Relaxed structures: Cmc21 SrBi2Ta2O9(100) on I-4 Cu2ZnSnS4(100)

2 cells of SrBi2Ta2O9(100) on 1 of Cu2ZnSnS4(100), with [001] along [010]; the film is strained by −2.2% and −2.7% in the plane and +2.1% along its normal. The learned potential PET-MAD placed the film on the substrate, for up to three pairs of terminations. DFT then relaxed up to 6 Å on each side of the interface, with the rest of the substrate held and the rest of the film rigid, and the same atoms of each slab alone.

The interface (16 Bi, 18 Cu, 72 O, 36 S, 9 Sn, 8 Sr, 16 Ta and 9 Zn atoms), relaxed in r2SCAN+rVV10:
184
Lattice="5.3958 0 0 0 10.7689 0 0 0 64" pbc="T T F"
S 3.938 6.584 6.931
S 1.429 9.623 6.866
Sn 2.661 8.156 8.18
Zn 5.148 5.97 8.63
Cu 0.255 10.191 8.573
Cu 2.686 2.675 9.398
S 1.24 1.166 9.724
S 4.138 4.163 9.776
S 1.423 6.748 9.874
S 4.058 9.38 9.854
Cu 0.019 8.05 11.135
Zn 2.709 10.719 11.149
Sn 0.029 2.676 11.239
Cu 2.729 5.372 11.151
S 4.102 6.687 12.451
S 1.262 9.462 12.489
S 3.975 1.28 12.614
S 1.463 4.11 12.585
Cu 0 0 13.877
Cu 2.698 2.692 13.877
Zn 0 5.385 13.877
Sn 2.698 8.077 13.877
S 1.393 1.3 15.148
S 3.968 4.085 15.182
S 1.305 6.684 15.305
S 4.125 9.469 15.27
Zn 2.698 0 16.575
Sn 0 2.692 16.575
Cu 2.698 5.385 16.575
Cu 0 8.077 16.575
S 4.091 6.684 17.846
S 1.27 9.469 17.88
S 4.003 1.3 18.003
S 1.428 4.085 17.968
Cu 0 0 19.273
Cu 2.698 2.692 19.273
Zn 0 5.385 19.273
Sn 2.698 8.077 19.273
S 1.393 1.3 20.543
S 3.968 4.085 20.578
S 1.305 6.684 20.7
S 4.125 9.469 20.666
Zn 2.698 0 21.971
Sn 0 2.692 21.971
Cu 2.698 5.385 21.971
Cu 0 8.077 21.971
S 4.091 6.684 23.241
S 1.27 9.469 23.276
S 4.003 1.3 23.398
S 1.428 4.085 23.364
Cu 0 0 24.669
Cu 2.698 2.692 24.669
Zn 0 5.385 24.669
Sn 2.698 8.077 24.669
S 1.435 1.243 25.843
S 3.904 4.18 25.954
S 1.315 6.677 26.137
S 4.177 9.394 26.099
Sn 0.052 2.737 27.138
Zn 2.685 10.699 27.307
Cu 2.69 5.421 27.515
Cu 0.007 7.985 27.53
S 3.965 1.446 28.496
S 1.373 3.934 28.764
S 1.349 9.45 28.762
S 4.088 6.644 28.87
Cu 5.273 10.745 29.692
Cu 2.67 2.486 30.111
Zn 5.163 4.957 30.157
Sn 2.782 8.181 30.427
S 1.487 6.207 31.219
S 3.945 0.754 31.326
O 4.335 3.948 31.654
O 1.674 3.165 31.775
O 4.185 8.504 31.915
O 1.637 9.142 31.948
Bi 0.01 2.46 32.864
Bi 2.728 4.509 33.012
Bi 0.479 7.789 33.146
Bi 3.192 9.982 33.255
O 3.043 2.512 34.175
O 0.309 4.46 34.154
O 2.738 7.738 34.194
O 0.093 9.842 34.179
O 1.263 1.009 35.998
Ta 2.897 2.122 36.011
Ta 0.188 4.774 36.007
O 3.934 5.849 36.013
Ta 2.883 7.456 36.042
O 3.948 0.501 36.056
O 1.226 6.388 36.085
Ta 0.195 10.183 36.053
O 1.693 3.619 36.432
O 4.371 8.635 36.403
O 1.676 9.013 36.422
O 4.399 3.262 36.451
O 2.851 1.877 38.191
Sr 0.274 2.099 38.188
Sr 2.97 4.78 38.19
O 0.15 5.004 38.192
O 2.851 7.261 38.191
Sr 0.274 7.484 38.188
Sr 2.97 10.164 38.19
O 0.15 10.388 38.192
O 4.373 3.272 39.951
O 1.674 3.605 39.956
O 4.373 8.656 39.951
O 1.674 8.99 39.956
O 3.978 0.517 40.348
O 1.284 0.975 40.344
O 3.978 5.901 40.348
O 1.284 6.359 40.344
Ta 2.888 2.104 40.356
Ta 0.188 4.776 40.355
Ta 2.888 7.489 40.356
Ta 0.188 10.16 40.355
O 2.871 2.418 42.214
O 0.167 4.463 42.215
O 2.871 7.803 42.214
O 0.167 9.847 42.215
Bi 0.384 2.233 43.227
Bi 3.087 4.644 43.222
Bi 0.384 7.617 43.227
Bi 3.087 10.028 43.222
O 4.366 0.717 44.49
O 1.668 0.778 44.492
O 4.366 3.407 44.52
O 1.669 3.473 44.519
O 4.366 6.101 44.49
O 1.668 6.163 44.492
O 4.366 8.792 44.52
O 1.669 8.857 44.519
Bi 3.083 1.953 45.784
Bi 0.383 4.923 45.782
Bi 3.083 7.338 45.784
Bi 0.383 10.308 45.782
O 0.171 1.769 46.8
O 2.868 5.112 46.802
O 0.171 7.154 46.8
O 2.868 10.496 46.802
Ta 0.189 2.083 48.657
O 3.985 3.215 48.672
O 1.29 3.661 48.671
Ta 2.887 4.797 48.659
Ta 0.189 7.467 48.657
O 3.985 8.6 48.672
O 1.29 9.046 48.671
Ta 2.887 10.182 48.659
O 4.37 0.585 49.062
O 1.67 0.909 49.065
O 4.37 5.969 49.062
O 1.67 6.293 49.065
Sr 2.97 2.087 50.825
O 0.15 2.311 50.828
O 2.851 4.569 50.827
Sr 0.274 4.792 50.824
Sr 2.97 7.472 50.825
O 0.15 7.696 50.828
O 2.851 9.953 50.827
Sr 0.274 10.176 50.824
O 4.326 0.615 52.477
O 1.629 0.877 52.477
O 4.326 6 52.477
O 1.629 6.261 52.477
Ta 0.189 2.063 52.967
O 3.996 3.234 53.048
O 1.3 3.643 53.039
Ta 2.887 4.815 52.97
Ta 0.189 7.447 52.967
O 3.996 8.618 53.048
O 1.3 9.028 53.039
Ta 2.887 10.2 52.97
O 2.886 0.027 54.76
O 0.191 1.471 54.76
O 2.886 5.412 54.76
O 0.191 6.855 54.76
Bi 3.262 1.732 56.094
Bi 0.566 5.161 56.107
Bi 3.262 7.116 56.094
Bi 0.566 10.545 56.107
O 4.314 0.366 57.178
O 1.618 1.151 57.178
O 4.314 5.75 57.178
O 1.618 6.536 57.178

The strained slab of Cmc21 SrBi2Ta2O9(100) alone (16 Bi, 72 O, 8 Sr and 16 Ta atoms), relaxed in r2SCAN+rVV10:
112
Lattice="5.3958 0 0 0 10.7689 0 0 0 38.4" pbc="T T F"
O 4.323 3.027 6.541
O 1.626 3.861 6.542
O 4.323 8.412 6.541
O 1.626 9.246 6.543
Bi 0.599 2.456 7.587
Bi 3.296 4.426 7.595
Bi 0.599 7.84 7.587
Bi 3.296 9.811 7.595
O 2.883 8.121 8.95
O 2.883 2.737 8.95
O 0.185 4.139 8.95
O 0.185 9.524 8.95
O 4.009 0.543 10.654
O 1.311 0.946 10.655
Ta 2.897 2.124 10.738
Ta 0.199 4.75 10.738
O 4.009 5.927 10.653
O 1.311 6.331 10.655
Ta 2.897 7.509 10.737
Ta 0.199 10.135 10.737
O 4.334 3.307 11.232
O 1.636 3.567 11.233
O 4.334 8.691 11.232
O 1.636 8.952 11.233
O 2.858 1.874 12.88
Sr 0.281 2.097 12.878
Sr 2.977 4.777 12.879
O 0.157 5.001 12.882
O 2.858 7.259 12.88
Sr 0.281 7.481 12.878
Sr 2.977 10.161 12.879
O 0.157 10.385 12.882
O 4.38 3.269 14.641
O 1.681 3.603 14.646
O 4.38 8.654 14.641
O 1.681 8.987 14.646
O 3.985 0.514 15.038
O 1.291 0.972 15.033
Ta 2.894 2.102 15.045
Ta 0.195 4.773 15.044
O 3.985 5.899 15.038
O 1.291 6.357 15.033
Ta 2.894 7.486 15.045
Ta 0.195 10.158 15.044
O 2.878 2.416 16.904
O 0.173 4.46 16.904
O 2.878 7.8 16.904
O 0.173 9.845 16.904
Bi 0.391 2.23 17.916
Bi 3.094 4.641 17.912
Bi 0.391 7.615 17.916
Bi 3.094 10.026 17.912
O 4.373 0.714 19.18
O 1.675 0.776 19.182
O 4.373 3.405 19.209
O 1.675 3.47 19.209
O 4.373 6.099 19.18
O 1.675 6.16 19.182
O 4.373 8.789 19.209
O 1.675 8.854 19.209
Bi 3.09 1.951 20.473
Bi 0.39 4.921 20.472
Bi 3.09 7.335 20.473
Bi 0.39 10.305 20.472
O 0.178 1.767 21.49
O 2.874 5.109 21.491
O 0.178 7.151 21.49
O 2.874 10.493 21.491
Ta 0.195 2.08 23.346
Ta 2.894 4.795 23.348
Ta 0.195 7.465 23.346
Ta 2.894 10.179 23.348
O 3.992 3.213 23.362
O 1.297 3.659 23.36
O 3.992 8.597 23.362
O 1.297 9.043 23.36
O 4.377 0.582 23.752
O 1.677 0.906 23.754
O 4.377 5.966 23.752
O 1.677 6.291 23.754
Sr 2.977 2.085 25.515
O 0.157 2.309 25.517
O 2.858 4.566 25.516
Sr 0.281 4.789 25.514
Sr 2.977 7.469 25.515
O 0.157 7.693 25.517
O 2.858 9.951 25.516
Sr 0.281 10.174 25.514
O 4.333 0.613 27.166
O 1.635 0.874 27.166
O 4.333 5.997 27.166
O 1.635 6.259 27.166
Ta 0.195 2.06 27.657
O 4.003 3.231 27.737
O 1.307 3.641 27.729
Ta 2.894 4.813 27.659
Ta 0.195 7.445 27.657
O 4.003 8.616 27.737
O 1.307 9.025 27.729
Ta 2.894 10.197 27.659
O 2.893 0.025 29.449
O 0.198 1.468 29.449
O 2.893 5.409 29.449
O 0.198 6.853 29.449
Bi 3.269 1.729 30.784
Bi 0.573 5.158 30.796
Bi 3.269 7.114 30.784
Bi 0.573 10.543 30.796
O 4.321 0.363 31.868
O 1.625 1.148 31.868
O 4.321 5.748 31.868
O 1.625 6.533 31.868

The interface (16 Bi, 18 Cu, 72 O, 36 S, 9 Sn, 8 Sr, 16 Ta and 9 Zn atoms), relaxed in r2SCAN+rVV10:
184
Lattice="5.3958 0 0 0 10.7689 0 0 0 64" pbc="T T F"
S 1.843 4.797 6.928
S 3.369 6.274 7.032
Sn 2.123 8.341 8.143
Zn 5.387 5.524 8.318
Cu 2.264 3.329 8.518
Cu 0.347 10.395 8.908
S 1.499 1.409 9.451
S 4.068 4.079 9.604
S 4.008 9.297 9.616
S 1.252 6.74 9.826
Cu 2.706 5.37 10.921
Zn 2.773 10.751 10.914
Sn 0.036 2.68 11.006
Cu 5.345 8.118 11.069
S 4.066 6.667 12.273
S 1.294 9.521 12.283
S 4.011 1.289 12.399
S 1.458 4.083 12.382
Cu 0 0 13.679
Cu 2.698 2.692 13.679
Zn 0 5.385 13.679
Sn 2.698 8.077 13.679
S 1.393 1.3 14.949
S 3.968 4.085 14.984
S 1.305 6.684 15.106
S 4.125 9.469 15.071
Zn 2.698 0 16.377
Sn 0 2.692 16.377
Cu 2.698 5.385 16.377
Cu 0 8.077 16.377
S 4.091 6.684 17.647
S 1.27 9.469 17.682
S 4.003 1.3 17.804
S 1.428 4.085 17.769
Cu 0 0 19.074
Cu 2.698 2.692 19.074
Zn 0 5.385 19.074
Sn 2.698 8.077 19.074
S 1.393 1.3 20.345
S 3.968 4.085 20.38
S 1.305 6.684 20.502
S 4.125 9.469 20.467
Zn 2.698 0 21.772
Sn 0 2.692 21.772
Cu 2.698 5.385 21.772
Cu 0 8.077 21.772
S 4.091 6.684 23.043
S 1.27 9.469 23.077
S 4.003 1.3 23.2
S 1.428 4.085 23.165
Cu 0 0 24.47
Cu 2.698 2.692 24.47
Zn 0 5.385 24.47
Sn 2.698 8.077 24.47
S 1.353 1.359 25.703
S 3.965 4.081 25.78
S 1.299 6.687 25.9
S 4.14 9.437 25.869
Zn 2.591 10.733 27.038
Sn 0.001 2.723 27.2
Cu 2.691 5.394 27.155
Cu 5.375 7.999 27.261
S 1.306 9.464 28.433
S 3.977 1.187 28.506
S 4.038 6.625 28.515
S 1.428 4.164 28.618
Cu 2.943 2.883 29.522
Cu 5.232 10.529 29.715
Sn 3.259 8.69 29.848
Zn 0.22 5.728 29.892
S 4.5 3.142 31.02
S 1.335 7.368 31.128
O 4.671 4.798 31.605
O 4.981 0.015 31.712
O 2.245 10.554 31.712
O 1.985 4.418 31.965
Bi 2.979 6.008 32.776
Bi 3.501 0.895 32.893
Bi 0.831 9.603 32.89
Bi 0.519 3.805 33.272
O 0.934 0.792 34.139
O 3.615 9.703 34.128
O 3.657 4.235 34.196
O 1.015 5.92 34.155
O 4.676 7.62 35.932
O 1.975 8.075 35.929
Ta 3.583 9.221 35.934
Ta 0.88 1.104 35.988
O 4.648 2.23 35.986
O 1.927 2.739 35.971
Ta 3.563 3.827 36.026
Ta 0.881 6.488 35.989
O 5.073 4.998 36.425
O 5.072 10.374 36.403
O 2.368 10.712 36.412
O 2.371 5.336 36.458
Sr 3.673 1.119 38.143
O 0.853 1.343 38.146
O 3.554 3.6 38.145
Sr 0.977 3.823 38.142
Sr 3.673 6.503 38.143
O 0.853 6.727 38.146
O 3.554 8.985 38.145
Sr 0.977 9.207 38.142
O 5.076 4.996 39.905
O 2.377 5.329 39.91
O 5.076 10.38 39.905
O 2.377 10.713 39.91
Ta 0.891 1.115 40.309
O 4.681 2.24 40.302
O 1.987 2.698 40.298
Ta 3.591 3.828 40.31
Ta 0.891 6.499 40.309
O 4.681 7.625 40.302
O 1.987 8.083 40.298
Ta 3.591 9.212 40.31
O 0.87 0.802 42.168
O 3.574 4.142 42.168
O 0.87 6.186 42.168
O 3.574 9.526 42.168
Bi 3.79 0.983 43.176
Bi 1.087 3.956 43.18
Bi 3.79 6.368 43.176
Bi 1.087 9.341 43.18
O 5.069 2.44 44.444
O 2.371 2.502 44.446
O 5.069 7.825 44.444
O 2.371 7.886 44.446
O 5.069 5.131 44.474
O 2.372 5.196 44.473
O 5.069 10.515 44.474
O 2.372 10.581 44.473
Bi 1.086 1.262 45.736
Bi 3.786 3.677 45.738
Bi 1.086 6.647 45.736
Bi 3.786 9.061 45.738
O 3.571 1.451 46.756
O 0.874 3.493 46.754
O 3.571 6.835 46.756
O 0.874 8.877 46.754
O 1.993 0 48.625
Ta 3.59 1.136 48.612
Ta 0.892 3.806 48.611
O 4.688 4.939 48.626
O 1.993 5.385 48.625
Ta 3.59 6.521 48.612
Ta 0.892 9.191 48.611
O 4.688 10.323 48.626
O 5.073 2.308 49.016
O 2.373 2.632 49.019
O 5.073 7.693 49.016
O 2.373 8.017 49.019
O 3.554 0.908 50.781
Sr 0.977 1.131 50.778
Sr 3.673 3.811 50.779
O 0.853 4.035 50.782
O 3.554 6.292 50.781
Sr 0.977 6.515 50.778
Sr 3.673 9.195 50.779
O 0.853 9.419 50.782
O 5.029 2.338 52.43
O 2.332 2.6 52.431
O 5.029 7.723 52.43
O 2.332 7.985 52.431
Ta 3.59 1.154 52.923
Ta 0.891 3.786 52.921
Ta 3.59 6.539 52.923
Ta 0.891 9.171 52.921
O 4.699 4.957 53.002
O 2.003 5.367 52.993
O 4.699 10.342 53.002
O 2.003 10.751 52.993
O 3.589 1.75 54.714
O 0.894 3.194 54.714
O 3.589 7.135 54.714
O 0.894 8.579 54.714
Bi 3.965 3.455 56.048
Bi 3.965 8.839 56.048
Bi 1.269 1.5 56.061
Bi 1.269 6.884 56.061
O 5.018 2.09 57.132
O 2.322 2.874 57.132
O 5.018 7.474 57.132
O 2.322 8.259 57.132
